Relaxed surfaces of Mg2RuO3Ca3 (P4/nmm)

Miller indices refer to the conventional cell with roughly a = 3.4 Å, c = 23.6 Å. A slab's termination, or an adsorbate's site, needn't be the most stable one. Unless it was free, the lattice is the bulk crystal's, which may come from another functional.

A (001) slab with Ca6O6 beyond the crystal's formula (12 Ca, 4 Mg, 12 O and 2 Ru atoms), relaxed in r2SCAN+rVV10:
30
Lattice="3.368 0 0 0 3.368 0 0 0 50.1529" pbc="T T F"
Ca 0.842 0.842 7.542
O 2.526 2.526 7.567
O 0.842 0.842 9.901
Ca 2.526 2.526 9.912
Ca 0.842 0.842 12.306
O 2.526 2.526 12.31
O 0.842 0.842 14.7
Ca 2.526 2.526 14.701
Ca 0.842 0.842 17.093
O 2.526 2.526 17.101
O 0.842 0.842 19.462
Ca 2.526 2.526 19.496
Mg 0.842 0.842 21.566
Ru 2.526 2.526 22.898
Mg 0.842 0.842 24.233
Mg 2.526 2.526 25.92
Ru 0.842 0.842 27.255
Mg 2.526 2.526 28.587
Ca 0.842 0.842 30.657
O 2.526 2.526 30.691
O 0.842 0.842 33.052
Ca 2.526 2.526 33.06
Ca 0.842 0.842 35.452
O 2.526 2.526 35.453
O 0.842 0.842 37.843
Ca 2.526 2.526 37.847
Ca 0.842 0.842 40.241
O 2.526 2.526 40.252
O 0.842 0.842 42.586
Ca 2.526 2.526 42.61

A (001) slab with Ca4O4 beyond the crystal's formula (10 Ca, 4 Mg, 10 O and 2 Ru atoms), relaxed in r2SCAN+rVV10:
26
Lattice="3.368 0 0 0 3.368 0 0 0 45.3584" pbc="T T F"
Ca 2.526 2.526 7.534
O 0.842 0.842 7.56
Ca 0.842 0.842 9.903
O 2.526 2.526 9.894
O 0.842 0.842 12.301
Ca 2.526 2.526 12.298
Ca 0.842 0.842 14.691
O 2.526 2.526 14.698
O 0.842 0.842 17.062
Ca 2.526 2.526 17.095
Mg 0.842 0.842 19.167
Ru 2.526 2.526 20.499
Mg 0.842 0.842 21.835
Mg 2.526 2.526 23.523
Ru 0.842 0.842 24.859
Mg 2.526 2.526 26.191
Ca 0.842 0.842 28.263
O 2.526 2.526 28.297
O 0.842 0.842 30.661
Ca 2.526 2.526 30.667
Ca 0.842 0.842 33.061
O 2.526 2.526 33.058
O 0.842 0.842 35.465
Ca 2.526 2.526 35.455
Ca 0.842 0.842 37.824
O 2.526 2.526 37.798

A (001) slab (6 Ca, 4 Mg, 6 O and 2 Ru atoms), relaxed in r2SCAN+rVV10:
18
Lattice="3.368 0 0 0 3.368 0 0 0 36.4797" pbc="T T F"
Mg 2.526 2.526 7.463
Ru 0.842 0.842 8.821
Mg 2.526 2.526 10.162
Ca 0.842 0.842 12.245
O 2.526 2.526 12.276
O 0.842 0.842 14.642
Ca 2.526 2.526 14.649
Ca 0.842 0.842 17.042
O 2.526 2.526 17.043
O 0.842 0.842 19.436
Ca 2.526 2.526 19.438
Ca 0.842 0.842 21.831
O 2.526 2.526 21.838
O 0.842 0.842 24.204
Ca 2.526 2.526 24.235
Mg 0.842 0.842 26.317
Ru 2.526 2.526 27.659
Mg 0.842 0.842 29.017

A (001) slab with Mg2 beyond the crystal's formula (6 Ca, 6 Mg, 6 O and 2 Ru atoms), relaxed in r2SCAN+rVV10:
20
Lattice="3.368 0 0 0 3.368 0 0 0 39.8517" pbc="T T F"
Mg 0.842 0.842 7.35
Mg 2.526 2.526 9.184
Ru 0.842 0.842 10.483
Mg 2.526 2.526 11.851
Ca 0.842 0.842 13.933
O 2.526 2.526 13.963
O 0.842 0.842 16.329
Ca 2.526 2.526 16.336
Ca 0.842 0.842 18.728
O 2.526 2.526 18.73
O 0.842 0.842 21.122
Ca 2.526 2.526 21.123
Ca 0.842 0.842 23.516
O 2.526 2.526 23.522
O 0.842 0.842 25.889
Ca 2.526 2.526 25.919
Mg 0.842 0.842 28
Ru 2.526 2.526 29.369
Mg 0.842 0.842 30.668
Mg 2.526 2.526 32.501

A (001) slab (6 Ca, 4 Mg, 6 O and 2 Ru atoms), relaxed in r2SCAN+rVV10:
18
Lattice="3.368 0 0 0 3.368 0 0 0 35.7745" pbc="T T F"
O 0.842 0.842 7.549
Ca 2.526 2.526 7.525
Ca 0.842 0.842 9.892
O 2.526 2.526 9.889
O 0.842 0.842 12.268
Ca 2.526 2.526 12.297
Mg 0.842 0.842 14.373
Ru 2.526 2.526 15.706
Mg 0.842 0.842 17.042
Mg 2.526 2.526 18.733
Ru 0.842 0.842 20.069
Mg 2.526 2.526 21.402
Ca 0.842 0.842 23.477
O 2.526 2.526 23.507
O 0.842 0.842 25.886
Ca 2.526 2.526 25.882
Ca 0.842 0.842 28.249
O 2.526 2.526 28.226

A (001) slab with Ca2O2 beyond the crystal's formula (8 Ca, 4 Mg, 8 O and 2 Ru atoms), relaxed in r2SCAN+rVV10:
22
Lattice="3.368 0 0 0 3.368 0 0 0 40.5606" pbc="T T F"
Ca 0.842 0.842 7.521
O 2.526 2.526 7.547
O 0.842 0.842 9.879
Ca 2.526 2.526 9.891
Ca 0.842 0.842 12.285
O 2.526 2.526 12.295
O 0.842 0.842 14.656
Ca 2.526 2.526 14.69
Mg 0.842 0.842 16.764
Ru 2.526 2.526 18.097
Mg 0.842 0.842 19.434
Mg 2.526 2.526 21.127
Ru 0.842 0.842 22.463
Mg 2.526 2.526 23.796
Ca 0.842 0.842 25.87
O 2.526 2.526 25.905
O 0.842 0.842 28.265
Ca 2.526 2.526 28.276
Ca 0.842 0.842 30.67
O 2.526 2.526 30.682
O 0.842 0.842 33.014
Ca 2.526 2.526 33.04

A (001) slab with Mg2 beyond the crystal's formula (12 Ca, 10 Mg, 12 O and 4 Ru atoms), relaxed in r2SCAN+rVV10:
38
Lattice="3.368 0 0 0 6.736 0 0 0 39.8517" pbc="T T F"
Mg 0.842 4.21 7.624
Mg 2.526 2.35 9.208
Mg 2.526 6.07 9.208
Ru 0.842 4.21 10.362
Ru 0.842 0.842 10.638
Mg 2.526 2.579 11.864
Mg 2.526 5.841 11.864
Ca 0.842 0.842 13.896
O 2.526 2.551 13.972
Ca 0.842 4.21 13.987
O 2.526 5.869 13.972
O 0.842 0.842 16.329
Ca 2.526 2.517 16.342
O 0.842 4.21 16.343
Ca 2.526 5.902 16.342
Ca 0.842 0.842 18.732
O 2.526 2.525 18.732
Ca 0.842 4.21 18.73
O 2.526 5.895 18.732
O 0.842 0.841 21.119
Ca 2.526 2.526 21.122
O 0.842 4.211 21.12
Ca 2.526 5.894 21.12
Ca 0.842 0.834 23.509
O 2.526 2.526 23.509
Ca 0.842 4.219 23.509
O 2.526 5.894 23.522
O 0.842 0.867 25.88
Ca 2.526 2.526 25.865
O 0.842 4.185 25.88
Ca 2.526 5.894 25.956
Mg 0.842 0.895 27.988
Mg 0.842 4.157 27.988
Ru 2.526 5.894 29.214
Ru 2.526 2.526 29.49
Mg 0.842 0.666 30.644
Mg 0.842 4.386 30.643
Mg 2.526 2.526 32.228
